Relaxed point defects in NbN (P-6m2)

Each is one defect in a periodic cell, named by the atoms that it adds and removes. Nearby atoms may have rearranged, and its site needn't be the most stable one. Unless it was free, the lattice is the bulk crystal's, which may come from another functional.

One N vacancy (N31Nb32), relaxed in r2SCAN:
63
Lattice="-1.4764 7.6718 -5.753 7.3822 2.5573 -5.753 1.4764 -7.6718 -5.753" pbc="T T T"
N 5.915 1.721 -15.821
Nb 4.437 2.562 -14.384
Nb 7.382 2.553 -14.362
Nb 5.899 5.118 -14.362
N 7.378 -0.851 -12.946
N 2.958 1.708 -12.945
N 5.905 1.702 -12.94
N 4.426 4.265 -12.942
N 5.902 6.821 -12.942
Nb 4.429 -2.556 -11.506
Nb 7.376 -2.554 -11.527
Nb 2.945 0.005 -11.505
Nb 5.904 -0.001 -11.506
Nb 4.426 2.555 -11.502
Nb 5.907 5.114 -11.503
N 2.954 -3.403 -10.068
N 5.923 -3.408 -10.068
N 4.426 -0.851 -10.068
N 7.389 -0.868 -10.068
N 1.466 -0.835 -10.068
N 2.933 1.705 -10.068
N 5.901 1.701 -10.068
N 1.467 4.246 -10.068
N 4.427 4.262 -10.068
N 2.956 6.817 -10.068
N 5.905 6.821 -10.068
Nb 1.477 -2.553 -8.633
Nb 4.429 -2.556 -8.63
Nb 2.945 0.005 -8.63
Nb 5.904 -0.001 -8.63
Nb 1.48 2.559 -8.609
Nb 4.426 2.555 -8.633
Nb -0.001 5.106 -8.631
Nb 2.95 5.115 -8.63
Nb 5.907 5.114 -8.633
Nb 4.427 7.674 -8.63
N 2.955 -3.408 -7.196
N 1.476 -0.858 -7.19
N 4.426 -0.85 -7.187
N 0 1.705 -7.174
N 2.958 1.708 -7.19
N 5.905 1.702 -7.196
N 1.479 4.264 -7.187
N 4.426 4.265 -7.193
N 0 6.814 -7.192
N 2.949 6.821 -7.195
Nb 2.957 -5.112 -5.774
Nb 1.476 -2.566 -5.752
Nb 4.426 -2.557 -5.752
Nb 0 0 -5.75
Nb 2.954 -0.001 -5.75
Nb 5.904 0.002 -5.752
Nb 1.477 2.557 -5.75
Nb 4.437 2.562 -5.752
Nb 7.382 2.553 -5.774
Nb 0.001 5.118 -5.749
N 1.476 -0.856 -4.315
N 0.001 1.704 -4.315
N 2.956 1.707 -4.315
Nb 0 0 -2.879
Nb 2.954 -0.001 -2.879
Nb 1.477 2.557 -2.879
N 0 1.705 -1.456
